Relaxed surfaces of AuPd3S4 (Cmmm)

Miller indices refer to the conventional cell with roughly a = 7.0 Å, b = 7.1 Å, c = 6.3 Å. A slab's termination, or an adsorbate's site, needn't be the most stable one. Unless it was free, the lattice is the bulk crystal's, which may come from another functional.

A (021) slab with OH added as an adsorbate (3 Au, 1 H, 1 O, 9 Pd and 12 S atoms), relaxed in r2SCAN with the first 14 atoms held:
26
Lattice="7.0225 0 0 -3.5113 7.1873 0 0 0 22.1242" pbc="T T F"
S 3.511 3.977 5.94
S 0 3.928 6.097
Au 3.511 1.784 6.692
Pd 0 1.806 6.848
Pd -1.748 5.26 6.847
Pd 1.748 5.26 6.847
S 3.511 6.679 7.449
S 0 6.706 7.486
S 0 2.258 9.061
S 3.511 2.214 9.211
Au 0 0 9.812
Pd 3.511 0 9.812
Pd -1.756 3.594 9.812
Pd 1.756 3.594 9.812
S -0.04 4.982 10.485
S 3.549 4.924 10.608
S 3.57 0.509 12.091
S -0.066 0.476 12.152
Pd 5.264 1.991 12.642
Pd 1.752 1.838 12.761
Au 0.36 5.376 12.757
Pd 3.167 5.37 12.801
S 3.461 3.217 13.536
S 0.037 3.189 13.564
O 1.707 5.831 14.369
H 1.666 5.087 14.986

A (021) slab (3 Au, 9 Pd and 12 S atoms), relaxed in r2SCAN with the first 14 atoms held:
24
Lattice="7.0225 0 0 -3.5113 7.1873 0 0 0 22.1242" pbc="T T F"
S 3.511 3.977 5.94
S 0 3.928 6.097
Au 3.511 1.784 6.692
Pd 0 1.806 6.848
Pd -1.748 5.26 6.847
Pd 1.748 5.26 6.847
S 3.511 6.679 7.449
S 0 6.706 7.486
S 0 2.258 9.061
S 3.511 2.214 9.211
Au 0 0 9.812
Pd 3.511 0 9.812
Pd -1.756 3.594 9.812
Pd 1.756 3.594 9.812
S 0.001 4.975 10.414
S 3.512 4.93 10.563
S 3.493 0.487 12.134
S -0.009 0.512 12.174
Pd 1.748 1.939 12.767
Pd 5.246 1.929 12.773
Pd 3.522 5.385 12.774
Au -0.031 5.409 12.927
S 3.502 3.264 13.523
S -0.018 3.216 13.678

A (021) slab with O2H added as an adsorbate (3 Au, 1 H, 2 O, 9 Pd and 12 S atoms), relaxed in r2SCAN with the first 14 atoms held:
27
Lattice="7.0225 0 0 -3.5113 7.1873 0 0 0 22.1242" pbc="T T F"
S 3.511 3.977 5.94
S 0 3.928 6.097
Au 3.511 1.784 6.692
Pd 0 1.806 6.848
Pd -1.748 5.26 6.847
Pd 1.748 5.26 6.847
S 3.511 6.679 7.449
S 0 6.706 7.486
S 0 2.258 9.061
S 3.511 2.214 9.211
Au 0 0 9.812
Pd 3.511 0 9.812
Pd -1.756 3.594 9.812
Pd 1.756 3.594 9.812
S 0.019 4.982 10.502
S 3.495 4.925 10.608
S 3.458 0.513 12.079
S 0.042 0.475 12.159
Pd 1.739 1.967 12.672
Pd 5.26 1.851 12.757
Au -0.27 5.399 12.796
Pd 3.784 5.367 12.814
S 3.535 3.202 13.536
S -0.047 3.186 13.606
O -0.911 6.028 14.665
O -2.319 5.732 14.787
H -2.315 4.861 15.225

A (021) slab with O2H added as an adsorbate (3 Au, 1 H, 2 O, 9 Pd and 12 S atoms), relaxed in r2SCAN with the first 14 atoms held:
27
Lattice="7.0225 0 0 -3.5113 7.1873 0 0 0 22.1242" pbc="T T F"
S 3.511 3.977 5.94
S 0 3.928 6.097
Au 3.511 1.784 6.692
Pd 0 1.806 6.848
Pd -1.748 5.26 6.847
Pd 1.748 5.26 6.847
S 3.511 6.679 7.449
S 0 6.706 7.486
S 0 2.258 9.061
S 3.511 2.214 9.211
Au 0 0 9.812
Pd 3.511 0 9.812
Pd -1.756 3.594 9.812
Pd 1.756 3.594 9.812
S -0.015 4.985 10.475
S 3.526 4.927 10.607
S -0.068 0.488 12.137
S 3.532 0.516 12.1
Pd 5.234 1.976 12.676
Pd 1.728 1.866 12.751
Au 0.26 5.385 12.782
Pd 3.24 5.389 12.829
S -0.002 3.187 13.572
S 3.442 3.21 13.596
O 2.622 6.041 14.654
O 1.221 5.75 14.81
H 1.224 4.853 15.194
